Relaxed structures from a DFT study of P substituting for Si at the coincidence interface of Si-terminated CoSi2(111) with N-terminated WC-type TaN(0001)

They can include metastable forms and reference structures, such as a clean host or a free molecule. Learned potentials proposed many of the starting structures, and made any amorphous part.

A periodic cell (Co35N48PSi69Ta36), relaxed in r2SCAN with the first 45 atoms held:
189
Lattice="9.3964 3.255 0 -7.5171 6.51 0 -0.7754 0.2275 25.0582" pbc="T T T"
Ta 1.243 6.477 20.294
Ta -1.62 7.061 20.345
Ta -4.402 7.584 20.32
Ta 0.317 9.251 20.282
Ta 0.34 1.654 20.4
Ta -2.516 2.176 20.389
Ta 5.021 3.206 20.403
Ta 2.19 3.766 20.399
Ta -0.641 4.386 20.411
Ta -3.502 4.877 20.402
Ta -6.312 5.417 20.385
Ta 4.037 5.917 20.4
N -1.221 1.073 21.616
N 5.325 4.849 21.649
N 1.466 8.096 21.562
N -2.223 3.815 21.657
N -5.101 4.271 21.656
N -0.349 6.086 21.668
N -5.903 7.038 21.727
N -1.121 8.677 21.718
N 3.455 2.626 21.77
N 0.604 3.313 21.799
N 2.375 5.402 21.755
N -3.159 6.54 21.75
Si 0.085 7.573 22.545
Si -4.241 7.507 22.83
Si 1.646 4.193 22.98
Si -0.588 0.895 23.198
Si -2.207 4.074 23.346
Si 5.314 4.475 23.313
Si 3.679 7.435 23.266
Co -2.213 6.383 23.612
Co -6.064 6.495 23.664
Co 6.92 2.899 23.793
Co 3.489 3.047 23.754
Co 1.75 6.306 23.801
Co -0.223 3.015 23.899
Co -4.011 3.235 24.411
Si -0.274 5.268 24.539
Si -4.089 5.486 24.519
Si 1.522 8.485 24.531
Si -2.158 1.924 24.7
Si 1.625 2.029 24.684
Si 3.479 5.184 24.723
Si -2.314 8.387 24.719
Si -1.387 6.02 0.988
Si 2.336 6.041 1.035
Si -5.215 6.059 0.994
Si 0.405 9.246 1.049
Si 0.466 2.77 1.11
Si 4.2 2.782 1.096
Si 6.058 5.918 1.457
Co -3.297 4.905 1.7
Co 0.452 4.95 1.787
Co 2.32 8.216 1.768
Co -1.411 1.628 1.903
Co 2.343 1.664 1.871
Co 4.149 4.909 1.941
Co -1.466 8.155 1.873
Si -1.4 3.849 2.639
Si -3.326 7.056 2.629
Si 0.452 7.109 2.587
Si 4.169 7.137 2.631
Si 0.474 0.584 2.664
Si 2.281 3.828 2.674
Si 6.068 3.781 2.708
Si -3.31 4.905 4.093
Si 0.44 4.91 4.123
Si 2.332 8.202 4.119
Si -1.449 1.628 4.204
Si 2.309 1.662 4.172
Si 4.164 4.91 4.224
Si -1.455 8.172 4.176
Co -1.434 3.796 4.933
Co -3.346 7.071 4.916
Co 0.47 7.097 4.863
Co 4.208 7.117 4.917
Co 0.445 0.589 4.988
Co 2.281 3.812 4.982
Co 6.041 3.829 4.994
Si -1.421 6.009 5.555
Si 2.326 6.011 5.677
Si 6.059 5.997 5.745
Si 0.428 9.254 5.684
Si 0.436 2.729 5.8
Si 4.17 2.736 5.751
Si -5.217 6.004 5.753
Si 0.485 7.126 7.147
Si -1.425 3.748 7.208
Si -3.374 7.138 7.191
Si 4.16 7.08 7.195
Si 0.424 0.58 7.284
Si 2.309 3.783 7.259
Si 6.025 3.828 7.278
Co -1.414 6.032 7.791
Co 2.354 5.976 7.988
Co 0.415 9.255 7.983
Co 4.143 2.723 8.126
Co -5.245 5.983 8.146
Co 6.017 6.011 8.131
Co 0.429 2.727 8.279
Si -3.249 4.978 8.335
Si 0.427 4.994 8.491
Si -1.473 8.123 8.748
Si -1.503 1.598 8.837
Si 2.231 8.091 8.822
Si 4.135 4.858 8.899
Si 2.331 1.612 8.965
Si -1.525 5.848 10.064
Si 0.326 9.148 10.203
Si 2.231 5.803 10.28
Si 4.165 2.649 10.426
Co -3.529 4.736 10.43
Si 6.002 5.717 10.375
Si -5.481 5.973 10.403
P 0.453 2.322 10.491
Co 0.313 4.467 10.602
Co -1.434 7.978 11.057
Co -1.49 1.43 11.164
Co 1.966 7.912 11.163
Co 4.113 4.906 11.374
Co 2.393 1.52 11.462
Si -1.753 3.776 11.572
Si -3.295 6.673 11.584
Si 4.134 7.152 11.638
Si 0.184 6.445 11.669
Si 6.029 3.632 11.972
Si 1.937 3.822 12.202
Si -7.483 6.566 12.31
N 5.294 4.773 13.139
N -1.286 8.751 13.098
N -1.209 1.056 13.157
N 3.222 2.719 13.201
N -2.146 3.815 13.247
N 2.456 5.27 13.243
N -6.062 7.085 13.165
N 1.602 8.233 13.161
N -5.029 4.303 13.283
N -0.286 6.014 13.265
N -3.159 6.476 13.271
N 0.661 3.312 13.354
Ta -2.519 2.155 14.496
Ta 4.932 3.211 14.523
Ta -3.457 4.86 14.531
Ta 4.061 5.909 14.519
Ta 1.281 6.543 14.514
Ta -1.586 7.077 14.504
Ta -4.442 7.59 14.508
Ta 0.275 9.218 14.522
Ta 0.29 1.676 14.58
Ta -0.628 4.37 14.555
Ta -6.25 5.413 14.561
Ta 2.169 3.788 14.704
N -1.281 1.092 16.012
N -2.209 3.787 16.009
N -5.023 4.315 16.013
N 5.304 4.863 16.004
N -0.32 5.984 16.001
N -3.152 6.503 15.993
N -5.976 7.059 16.026
N 1.558 8.142 16.004
N -1.281 8.68 15.994
N 3.428 2.683 16.056
N 0.596 3.262 16.087
N 2.506 5.437 16.051
Ta 1.237 6.511 17.434
Ta -1.589 7.049 17.429
Ta -4.404 7.58 17.447
Ta 0.293 9.226 17.425
Ta 0.289 1.629 17.477
Ta -2.527 2.171 17.453
Ta 4.997 3.249 17.457
Ta 2.176 3.793 17.506
Ta -0.655 4.344 17.474
Ta -3.466 4.872 17.456
Ta -6.279 5.419 17.451
Ta 4.062 5.959 17.466
N 1.551 8.135 18.844
N -1.262 1.104 18.882
N 3.443 2.703 18.903
N 0.605 3.268 18.926
N -2.216 3.807 18.917
N -5.043 4.328 18.909
N 5.313 4.865 18.911
N 2.494 5.41 18.894
N -0.342 5.976 18.869
N -3.157 6.494 18.879
N -5.978 7.043 18.896
N -1.269 8.674 18.864

A periodic cell (Co35N48PSi69Ta36), relaxed in r2SCAN with the first 45 atoms held:
189
Lattice="9.3964 3.255 0 -7.5171 6.51 0 -0.7754 0.2275 25.0582" pbc="T T T"
Ta 1.243 6.477 20.294
Ta -1.62 7.061 20.345
Ta -4.402 7.584 20.32
Ta 0.317 9.251 20.282
Ta 0.34 1.654 20.4
Ta -2.516 2.176 20.389
Ta 5.021 3.206 20.403
Ta 2.19 3.766 20.399
Ta -0.641 4.386 20.411
Ta -3.502 4.877 20.402
Ta -6.312 5.417 20.385
Ta 4.037 5.917 20.4
N -1.221 1.073 21.616
N 5.325 4.849 21.649
N 1.466 8.096 21.562
N -2.223 3.815 21.657
N -5.101 4.271 21.656
N -0.349 6.086 21.668
N -5.903 7.038 21.727
N -1.121 8.677 21.718
N 3.455 2.626 21.77
N 0.604 3.313 21.799
N 2.375 5.402 21.755
N -3.159 6.54 21.75
Si 0.085 7.573 22.545
Si -4.241 7.507 22.83
Si 1.646 4.193 22.98
Si -0.588 0.895 23.198
Si -2.207 4.074 23.346
Si 5.314 4.475 23.313
Si 3.679 7.435 23.266
Co -2.213 6.383 23.612
Co -6.064 6.495 23.664
Co 6.92 2.899 23.793
Co 3.489 3.047 23.754
Co 1.75 6.306 23.801
Co -0.223 3.015 23.899
Co -4.011 3.235 24.411
Si -0.274 5.268 24.539
Si -4.089 5.486 24.519
Si 1.522 8.485 24.531
Si -2.158 1.924 24.7
Si 1.625 2.029 24.684
Si 3.479 5.184 24.723
Si -2.314 8.387 24.719
Si -1.385 6.023 0.988
Si 2.34 6.042 1.036
Si -5.215 6.061 0.994
Si 0.468 2.773 1.111
Si 4.202 2.783 1.097
Si 0.408 9.248 1.05
Si 6.063 5.919 1.458
Co -3.296 4.908 1.699
Co 0.455 4.955 1.788
Co 2.322 8.216 1.77
Co -1.407 1.629 1.906
Co 2.344 1.665 1.871
Co 4.155 4.91 1.941
Co -1.464 8.158 1.875
Si -1.397 3.852 2.635
Si -3.324 7.06 2.63
Si 0.454 7.113 2.595
Si 4.173 7.139 2.631
Si 0.476 0.584 2.667
Si 2.284 3.831 2.669
Si 6.073 3.784 2.716
Si -3.306 4.91 4.091
Si 0.446 4.917 4.124
Si 2.336 8.202 4.12
Si -1.443 1.628 4.208
Si 2.309 1.665 4.174
Si 4.177 4.913 4.225
Si -1.45 8.178 4.179
Co -1.431 3.8 4.925
Co -3.343 7.077 4.917
Co 0.472 7.107 4.874
Co 4.217 7.121 4.917
Co 0.445 0.584 4.992
Co 2.291 3.817 4.974
Co 6.051 3.832 5.01
Si -1.42 6.01 5.544
Si 2.333 6.016 5.671
Si 0.433 9.262 5.718
Si 0.441 2.731 5.789
Si 4.175 2.742 5.756
Si -5.213 6.008 5.756
Si 6.067 6.001 5.751
Si -1.422 3.753 7.201
Si 2.32 3.791 7.249
Si -3.377 7.145 7.192
Si 0.493 7.131 7.158
Si 4.174 7.086 7.194
Si 0.425 0.583 7.29
Si 6.037 3.833 7.295
Co -1.415 6.037 7.775
Co 2.367 5.985 7.976
Co 0.421 9.254 8.042
Co 4.147 2.731 8.139
Co 6.027 6.016 8.142
Co 0.441 2.738 8.235
Co -5.235 5.99 8.15
Si -3.241 4.984 8.338
Si 0.433 4.991 8.473
Si -1.478 8.112 8.73
Si -1.483 1.627 8.842
Si 2.259 8.095 8.817
Si 4.138 4.868 8.906
Si 2.322 1.629 8.967
Si -1.508 5.832 10.053
P 0.307 9.115 10.223
Si 2.236 5.833 10.266
Si 4.155 2.653 10.437
Co -3.515 4.73 10.431
Si 5.988 5.712 10.393
Si -5.467 6.006 10.413
Si 0.419 2.308 10.517
Co 0.34 4.515 10.583
Co -1.422 7.97 11.011
Co 1.958 7.949 11.136
Co -1.545 1.353 11.156
Co 4.082 4.926 11.401
Co 2.429 1.531 11.539
Si -1.695 3.725 11.564
Si -3.256 6.663 11.582
Si 4.122 7.169 11.634
Si 0.194 6.442 11.675
Si 5.974 3.624 11.979
Si 1.887 3.826 12.186
Si -7.451 6.621 12.278
N 1.603 8.256 13.146
N -1.289 8.754 13.092
N -1.211 1.048 13.159
N 3.226 2.704 13.209
N -2.138 3.806 13.236
N 5.282 4.776 13.152
N 2.46 5.262 13.219
N -6.052 7.091 13.19
N -5.029 4.306 13.28
N -0.289 6.017 13.266
N -3.152 6.472 13.271
N 0.652 3.299 13.367
Ta -2.518 2.155 14.493
Ta 4.931 3.208 14.527
Ta -3.455 4.857 14.526
Ta 4.06 5.908 14.517
Ta 1.282 6.541 14.505
Ta -1.587 7.08 14.505
Ta -4.442 7.586 14.517
Ta 0.277 9.216 14.512
Ta 0.286 1.672 14.591
Ta -0.63 4.372 14.558
Ta -6.254 5.409 14.558
Ta 2.169 3.785 14.698
N -1.284 1.09 16.013
N -2.208 3.786 16.008
N -5.023 4.314 16.011
N 5.302 4.864 16.004
N 2.504 5.436 16.045
N -0.319 5.984 16
N -3.151 6.501 15.994
N -5.977 7.056 16.031
N 1.557 8.14 16
N -1.282 8.68 15.996
N 3.426 2.682 16.056
N 0.596 3.262 16.089
Ta 1.236 6.511 17.432
Ta -1.589 7.048 17.429
Ta -4.404 7.579 17.449
Ta 0.293 9.225 17.422
Ta 0.288 1.628 17.479
Ta -2.528 2.17 17.453
Ta 4.996 3.249 17.458
Ta 2.176 3.793 17.505
Ta -0.655 4.344 17.474
Ta -3.466 4.871 17.455
Ta -6.279 5.417 17.451
Ta 4.061 5.959 17.465
N 1.55 8.134 18.843
N -1.263 1.104 18.882
N 3.442 2.703 18.904
N 0.605 3.268 18.927
N -2.216 3.806 18.917
N -5.043 4.327 18.908
N 5.312 4.865 18.911
N 2.494 5.41 18.893
N -0.342 5.976 18.869
N -3.156 6.493 18.879
N -5.978 7.042 18.897
N -1.269 8.674 18.864

A periodic cell (Co35N48PSi69Ta36), relaxed in r2SCAN with the first 45 atoms held:
189
Lattice="9.3964 3.255 0 -7.5171 6.51 0 -0.7754 0.2275 25.0582" pbc="T T T"
Ta 1.243 6.477 20.294
Ta -1.62 7.061 20.345
Ta -4.402 7.584 20.32
Ta 0.317 9.251 20.282
Ta 0.34 1.654 20.4
Ta -2.516 2.176 20.389
Ta 5.021 3.206 20.403
Ta 2.19 3.766 20.399
Ta -0.641 4.386 20.411
Ta -3.502 4.877 20.402
Ta -6.312 5.417 20.385
Ta 4.037 5.917 20.4
N -1.221 1.073 21.616
N 5.325 4.849 21.649
N 1.466 8.096 21.562
N -2.223 3.815 21.657
N -5.101 4.271 21.656
N -0.349 6.086 21.668
N -5.903 7.038 21.727
N -1.121 8.677 21.718
N 3.455 2.626 21.77
N 0.604 3.313 21.799
N 2.375 5.402 21.755
N -3.159 6.54 21.75
Si 0.085 7.573 22.545
Si -4.241 7.507 22.83
Si 1.646 4.193 22.98
Si -0.588 0.895 23.198
Si -2.207 4.074 23.346
Si 5.314 4.475 23.313
Si 3.679 7.435 23.266
Co -2.213 6.383 23.612
Co -6.064 6.495 23.664
Co 6.92 2.899 23.793
Co 3.489 3.047 23.754
Co 1.75 6.306 23.801
Co -0.223 3.015 23.899
Co -4.011 3.235 24.411
Si -0.274 5.268 24.539
Si -4.089 5.486 24.519
Si 1.522 8.485 24.531
Si -2.158 1.924 24.7
Si 1.625 2.029 24.684
Si 3.479 5.184 24.723
Si -2.314 8.387 24.719
Si -1.379 6.021 0.988
Si 2.346 6.04 1.035
Si -5.208 6.061 0.994
Si 0.413 9.245 1.049
Si 0.474 2.768 1.111
Si 4.207 2.783 1.096
Si 6.073 5.918 1.458
Co -3.288 4.909 1.701
Co 0.463 4.948 1.785
Co 2.33 8.214 1.767
Co -1.4 1.624 1.907
Co 2.352 1.665 1.871
Co 4.163 4.91 1.941
Co -1.459 8.156 1.874
Si -1.388 3.849 2.632
Si -3.317 7.059 2.638
Si 0.461 7.108 2.581
Si 4.182 7.138 2.631
Si 0.486 0.582 2.664
Si 2.295 3.828 2.673
Si 6.079 3.781 2.716
Si -3.293 4.909 4.093
Si 0.462 4.906 4.121
Si 2.351 8.198 4.117
Si -1.433 1.622 4.208
Si 2.326 1.662 4.172
Si 4.188 4.912 4.224
Si -1.441 8.173 4.175
Co -1.415 3.794 4.92
Co -3.331 7.077 4.931
Co 0.486 7.097 4.852
Co 4.232 7.118 4.918
Co 0.465 0.58 4.986
Co 2.309 3.811 4.984
Co 6.057 3.824 5.011
Si -1.401 6.004 5.536
Si 2.346 6.014 5.663
Si 6.084 5.996 5.745
Si 0.449 9.25 5.688
Si 0.457 2.725 5.787
Si 4.188 2.739 5.775
Si -5.198 6.003 5.764
Si 0.509 7.122 7.137
Si -1.398 3.742 7.195
Si -3.361 7.145 7.205
Si 4.191 7.079 7.196
Si 0.446 0.575 7.284
Si 2.337 3.789 7.26
Si 6.048 3.826 7.298
Co -1.395 6.03 7.763
Co 2.375 5.99 7.965
Co 0.441 9.245 7.989
Co -3.339 2.755 8.13
Co 0.457 2.733 8.234
Co 4.156 2.724 8.197
Co -5.215 5.977 8.169
Si -3.216 4.973 8.319
Si 0.45 4.99 8.476
Si -1.433 8.104 8.711
Si 2.254 8.094 8.834
Si -1.456 1.589 8.857
Si 4.156 4.897 8.872
Si 2.319 1.61 8.954
Si -1.512 5.842 10.041
Si 0.319 9.107 10.222
Si 2.241 5.836 10.261
P 4.15 2.679 10.443
Co -3.519 4.716 10.409
Si 6.023 5.704 10.373
Si -5.464 5.996 10.431
Si 0.453 2.33 10.521
Co 0.335 4.547 10.593
Co -1.524 7.982 11.002
Co -1.505 1.394 11.185
Co 2.01 7.926 11.172
Co 4.126 4.885 11.312
Co 2.494 1.583 11.541
Si -1.705 3.753 11.565
Si -3.276 6.598 11.59
Si 4.156 7.126 11.636
Si 0.171 6.523 11.659
Si 6.04 3.634 11.991
Si 1.86 3.867 12.203
Si -7.456 6.616 12.269
N 5.284 4.77 13.137
N -1.306 8.749 13.09
N -1.217 1.056 13.163
N 3.22 2.711 13.208
N -2.144 3.814 13.238
N 2.441 5.271 13.246
N -6.057 7.098 13.18
N 1.606 8.255 13.15
N -5.028 4.293 13.282
N -0.29 6.033 13.253
N -3.161 6.465 13.278
N 0.644 3.304 13.372
Ta -2.525 2.157 14.494
Ta 4.926 3.211 14.524
Ta -3.46 4.856 14.533
Ta 4.055 5.906 14.518
Ta 1.276 6.542 14.508
Ta -1.591 7.082 14.503
Ta -4.446 7.589 14.515
Ta 0.273 9.218 14.512
Ta 0.284 1.673 14.591
Ta -0.635 4.377 14.557
Ta -6.254 5.412 14.556
Ta 2.164 3.784 14.704
N -1.287 1.091 16.011
N -2.21 3.787 16.009
N -5.028 4.313 16.012
N 5.3 4.864 16.004
N 2.5 5.436 16.049
N -0.323 5.987 15.999
N -3.155 6.502 15.995
N -5.979 7.057 16.029
N 1.556 8.143 15.999
N -1.285 8.682 15.994
N 3.424 2.683 16.056
N 0.592 3.263 16.091
Ta 1.234 6.512 17.433
Ta -1.591 7.049 17.429
Ta -4.406 7.579 17.449
Ta 0.291 9.226 17.422
Ta 0.286 1.629 17.479
Ta -2.53 2.171 17.453
Ta 4.995 3.249 17.457
Ta 2.174 3.793 17.507
Ta -0.657 4.345 17.475
Ta -3.468 4.871 17.457
Ta -6.281 5.418 17.45
Ta 4.059 5.959 17.465
N 1.549 8.135 18.843
N -1.264 1.104 18.882
N 3.441 2.703 18.904
N 0.604 3.268 18.927
N -2.218 3.807 18.917
N -5.044 4.328 18.909
N 5.311 4.865 18.911
N 2.493 5.41 18.893
N -0.343 5.977 18.869
N -3.157 6.494 18.88
N -5.979 7.043 18.896
N -1.27 8.674 18.864

A periodic cell (Co35N48PSi69Ta36), relaxed in r2SCAN with the first 45 atoms held:
189
Lattice="9.3964 3.255 0 -7.5171 6.51 0 -0.7754 0.2275 25.0582" pbc="T T T"
Ta 1.243 6.477 20.294
Ta -1.62 7.061 20.345
Ta -4.402 7.584 20.32
Ta 0.317 9.251 20.282
Ta 0.34 1.654 20.4
Ta -2.516 2.176 20.389
Ta 5.021 3.206 20.403
Ta 2.19 3.766 20.399
Ta -0.641 4.386 20.411
Ta -3.502 4.877 20.402
Ta -6.312 5.417 20.385
Ta 4.037 5.917 20.4
N -1.221 1.073 21.616
N 5.325 4.849 21.649
N 1.466 8.096 21.562
N -2.223 3.815 21.657
N -5.101 4.271 21.656
N -0.349 6.086 21.668
N -5.903 7.038 21.727
N -1.121 8.677 21.718
N 3.455 2.626 21.77
N 0.604 3.313 21.799
N 2.375 5.402 21.755
N -3.159 6.54 21.75
Si 0.085 7.573 22.545
Si -4.241 7.507 22.83
Si 1.646 4.193 22.98
Si -0.588 0.895 23.198
Si -2.207 4.074 23.346
Si 5.314 4.475 23.313
Si 3.679 7.435 23.266
Co -2.213 6.383 23.612
Co -6.064 6.495 23.664
Co 6.92 2.899 23.793
Co 3.489 3.047 23.754
Co 1.75 6.306 23.801
Co -0.223 3.015 23.899
Co -4.011 3.235 24.411
Si -0.274 5.268 24.539
Si -4.089 5.486 24.519
Si 1.522 8.485 24.531
Si -2.158 1.924 24.7
Si 1.625 2.029 24.684
Si 3.479 5.184 24.723
Si -2.314 8.387 24.719
Si -1.389 6.024 0.989
Si 2.335 6.042 1.035
Si -5.216 6.062 0.993
Si 0.465 2.774 1.109
Si 4.2 2.786 1.095
Si 0.406 9.25 1.05
Si 6.055 5.923 1.458
Co -3.3 4.911 1.701
Co 0.449 4.953 1.788
Co 2.321 8.216 1.769
Co -1.414 1.635 1.901
Co 2.343 1.669 1.868
Co 4.149 4.912 1.941
Co -1.467 8.161 1.875
Si -1.404 3.854 2.642
Si -3.328 7.062 2.627
Si 0.451 7.112 2.588
Si 4.169 7.14 2.636
Si 0.472 0.588 2.653
Si 2.279 3.833 2.668
Si 6.067 3.787 2.714
Si -3.311 4.915 4.093
Si 0.435 4.918 4.125
Si 2.334 8.204 4.121
Si -1.455 1.641 4.202
Si 2.307 1.671 4.17
Si 4.167 4.918 4.223
Si -1.457 8.184 4.179
Co -1.443 3.806 4.938
Co -3.346 7.081 4.912
Co 0.465 7.105 4.861
Co 4.216 7.119 4.927
Co 0.435 0.598 4.966
Co 2.283 3.823 4.972
Co 6.041 3.844 5.007
Si -1.426 6.018 5.561
Si 4.168 2.746 5.748
Si -5.223 6.017 5.736
Si 2.323 6.021 5.668
Si 0.429 9.262 5.683
Si 0.431 2.742 5.79
Si 6.062 6.007 5.772
Si 0.474 7.132 7.147
Si -1.436 3.769 7.216
Si 2.313 3.8 7.249
Si -3.388 7.149 7.188
Si 4.174 7.091 7.207
Si 0.407 0.599 7.26
Si 6.025 3.844 7.292
Co -1.435 6.042 7.799
Co 2.352 5.999 7.97
Co 0.407 9.262 7.982
Co 4.143 2.734 8.121
Co -5.271 6.012 8.101
Co 0.437 2.746 8.236
Co -3.355 2.768 8.198
Si -3.285 5.016 8.376
Si 0.425 5 8.477
Si -1.456 1.595 8.845
Si -1.481 8.126 8.752
Si 2.233 8.111 8.822
Si 4.134 4.872 8.873
Si 2.322 1.631 8.959
Si -1.493 5.826 10.069
Si 0.319 9.137 10.204
Si 2.27 5.842 10.265
Si 4.17 2.646 10.419
P 6.069 5.722 10.381
Si -5.424 5.971 10.373
Si 0.433 2.316 10.518
Co -3.463 4.652 10.477
Co 0.384 4.528 10.593
Co -1.438 7.954 11.054
Co -1.551 1.408 11.184
Co 1.968 7.931 11.174
Co 4.211 4.933 11.27
Co 2.428 1.502 11.506
Si -1.626 3.735 11.582
Si -3.265 6.633 11.58
Si 4.099 7.164 11.642
Si 0.206 6.463 11.682
Si 6.003 3.585 11.986
Si 1.932 3.837 12.205
Si -7.46 6.62 12.266
N 5.297 4.766 13.132
N -1.29 8.73 13.11
N -1.211 1.05 13.162
N 3.225 2.72 13.191
N -2.132 3.807 13.233
N -6.053 7.088 13.177
N 1.605 8.252 13.156
N -5.029 4.3 13.281
N 2.446 5.275 13.26
N -0.287 6.016 13.27
N -3.156 6.471 13.271
N 0.659 3.303 13.364
Ta -2.519 2.153 14.489
Ta 4.933 3.209 14.525
Ta -3.455 4.856 14.526
Ta 4.062 5.906 14.517
Ta 1.282 6.541 14.513
Ta -1.588 7.076 14.509
Ta -4.441 7.589 14.51
Ta 0.279 9.216 14.518
Ta 0.291 1.672 14.587
Ta -0.627 4.37 14.559
Ta -6.251 5.412 14.558
Ta 2.169 3.785 14.705
N -1.282 1.09 16.012
N -2.208 3.785 16.008
N -5.023 4.313 16.011
N 5.305 4.862 16.002
N -0.319 5.983 16.003
N -3.152 6.5 15.992
N -5.974 7.057 16.028
N 1.559 8.142 16.003
N -1.281 8.679 15.996
N 3.428 2.682 16.057
N 0.596 3.261 16.09
N 2.505 5.435 16.052
Ta 1.237 6.511 17.435
Ta -1.589 7.048 17.431
Ta -4.404 7.579 17.448
Ta 0.294 9.225 17.424
Ta 0.289 1.628 17.479
Ta -2.527 2.17 17.452
Ta 4.997 3.248 17.457
Ta 2.177 3.792 17.507
Ta -0.655 4.343 17.475
Ta -3.465 4.87 17.455
Ta -6.278 5.418 17.451
Ta 4.063 5.959 17.465
N 1.551 8.134 18.844
N -1.262 1.104 18.882
N 3.443 2.703 18.904
N 0.605 3.267 18.927
N -2.216 3.806 18.917
N -5.042 4.327 18.908
N 5.313 4.865 18.911
N 2.495 5.41 18.894
N -0.342 5.976 18.87
N -3.156 6.493 18.879
N -5.977 7.042 18.896
N -1.269 8.674 18.864

A periodic cell (Co35N48PSi69Ta36), relaxed in r2SCAN with the first 45 atoms held:
189
Lattice="9.3964 3.255 0 -7.5171 6.51 0 -0.7754 0.2275 25.0582" pbc="T T T"
Ta 1.243 6.477 20.294
Ta -1.62 7.061 20.345
Ta -4.402 7.584 20.32
Ta 0.317 9.251 20.282
Ta 0.34 1.654 20.4
Ta -2.516 2.176 20.389
Ta 5.021 3.206 20.403
Ta 2.19 3.766 20.399
Ta -0.641 4.386 20.411
Ta -3.502 4.877 20.402
Ta -6.312 5.417 20.385
Ta 4.037 5.917 20.4
N -1.221 1.073 21.616
N 5.325 4.849 21.649
N 1.466 8.096 21.562
N -2.223 3.815 21.657
N -5.101 4.271 21.656
N -0.349 6.086 21.668
N -5.903 7.038 21.727
N -1.121 8.677 21.718
N 3.455 2.626 21.77
N 0.604 3.313 21.799
N 2.375 5.402 21.755
N -3.159 6.54 21.75
Si 0.085 7.573 22.545
Si -4.241 7.507 22.83
Si 1.646 4.193 22.98
Si -0.588 0.895 23.198
Si -2.207 4.074 23.346
Si 5.314 4.475 23.313
Si 3.679 7.435 23.266
Co -2.213 6.383 23.612
Co -6.064 6.495 23.664
Co 6.92 2.899 23.793
Co 3.489 3.047 23.754
Co 1.75 6.306 23.801
Co -0.223 3.015 23.899
Co -4.011 3.235 24.411
Si -0.274 5.268 24.539
Si -4.089 5.486 24.519
Si 1.522 8.485 24.531
Si -2.158 1.924 24.7
Si 1.625 2.029 24.684
Si 3.479 5.184 24.723
Si -2.314 8.387 24.719
Si -1.388 6.021 0.989
Si 2.337 6.039 1.036
Si -5.216 6.059 0.994
Si 0.466 2.769 1.111
Si 4.2 2.782 1.097
Si 0.405 9.246 1.051
Si 6.059 5.919 1.458
Co -3.298 4.908 1.701
Co 0.451 4.95 1.786
Co 2.32 8.213 1.769
Co -1.411 1.628 1.905
Co 2.343 1.663 1.872
Co 4.151 4.909 1.942
Co -1.468 8.155 1.876
Si -1.402 3.85 2.638
Si -3.327 7.058 2.638
Si 0.451 7.109 2.588
Si 4.17 7.138 2.634
Si 0.474 0.582 2.663
Si 2.28 3.828 2.669
Si 6.069 3.781 2.714
Si -3.311 4.91 4.096
Si 0.438 4.91 4.124
Si 2.331 8.198 4.12
Si -1.45 1.628 4.208
Si 2.307 1.661 4.175
Si 4.169 4.91 4.226
Si -1.457 8.172 4.18
Co -1.44 3.799 4.929
Co -3.348 7.075 4.93
Co 0.465 7.096 4.862
Co 4.212 7.119 4.922
Co 0.441 0.582 4.984
Co 2.284 3.812 4.973
Co 6.043 3.827 5.005
Si -1.424 6.006 5.562
Si 2.325 6.012 5.667
Si 0.428 9.251 5.698
Si 0.43 2.728 5.789
Si 4.169 2.741 5.764
Si -5.218 6.006 5.76
Si 6.061 5.996 5.754
Si 0.476 7.116 7.149
Si -1.438 3.753 7.208
Si 2.305 3.787 7.247
Si -3.386 7.147 7.21
Si 4.168 7.083 7.203
Si 0.414 0.578 7.281
Si 6.035 3.822 7.291
Co -1.433 6.038 7.799
Co 2.351 5.979 7.966
Co 0.418 9.234 8.003
Co 4.137 2.745 8.148
Co 6.026 6.004 8.143
Co 0.424 2.733 8.229
Co -5.25 5.993 8.151
Si -3.26 4.976 8.373
Si 0.418 4.985 8.483
Si -1.484 8.125 8.765
Si 2.246 8.088 8.832
Si -1.48 1.58 8.862
Si 4.133 4.885 8.907
Si 2.312 1.637 8.961
Si -1.535 5.848 10.075
Si 2.198 5.81 10.238
Si 0.342 9.087 10.24
Si 6.028 5.69 10.375
Si -5.472 6.018 10.407
Si 0.419 2.327 10.513
Si 4.126 2.693 10.452
Co -3.54 4.718 10.481
Co 0.312 4.541 10.601
Co -1.49 7.987 11.061
Co -1.527 1.377 11.196
Co 2.07 7.896 11.18
Co 4.08 5.026 11.416
Co 2.413 1.537 11.539
Si -1.703 3.739 11.574
Si -3.286 6.668 11.592
P 4.155 7.207 11.648
Si 0.188 6.522 11.664
Si 5.978 3.626 11.976
Si 1.9 3.83 12.18
Si -7.465 6.611 12.268
N -1.296 8.747 13.103
N -1.213 1.056 13.17
N 3.23 2.702 13.211
N -2.143 3.811 13.243
N 5.293 4.777 13.151
N 2.473 5.266 13.211
N -6.061 7.09 13.184
N 1.612 8.253 13.152
N -5.021 4.305 13.256
N -0.279 6.03 13.253
N -3.163 6.471 13.277
N 0.657 3.304 13.361
Ta -2.519 2.156 14.498
Ta 4.932 3.212 14.529
Ta -3.449 4.86 14.531
Ta 4.06 5.908 14.518
Ta 1.284 6.537 14.504
Ta -1.587 7.078 14.502
Ta -4.443 7.588 14.517
Ta 0.279 9.215 14.514
Ta 0.287 1.674 14.588
Ta -0.627 4.375 14.552
Ta -6.254 5.413 14.559
Ta 2.171 3.788 14.694
N -1.283 1.091 16.012
N -2.206 3.787 16.009
N -5.022 4.314 16.01
N 5.304 4.864 16.004
N 2.505 5.436 16.044
N -0.318 5.986 15.998
N -3.152 6.503 15.995
N -5.977 7.058 16.029
N 1.558 8.141 15.998
N -1.281 8.679 15.994
N 3.426 2.684 16.055
N 0.597 3.264 16.086
Ta 1.237 6.511 17.431
Ta -1.588 7.049 17.429
Ta -4.404 7.58 17.449
Ta 0.293 9.225 17.423
Ta 0.289 1.629 17.478
Ta -2.527 2.171 17.454
Ta 4.997 3.249 17.458
Ta 2.176 3.794 17.504
Ta -0.654 4.345 17.473
Ta -3.465 4.871 17.456
Ta -6.279 5.418 17.45
Ta 4.062 5.96 17.464
N 1.551 8.134 18.843
N -1.262 1.104 18.882
N 3.442 2.704 18.904
N 0.606 3.268 18.926
N -2.216 3.807 18.917
N -5.043 4.327 18.908
N 5.312 4.865 18.911
N 2.494 5.41 18.892
N -0.341 5.976 18.869
N -3.156 6.493 18.879
N -5.978 7.043 18.896
N -1.268 8.674 18.864
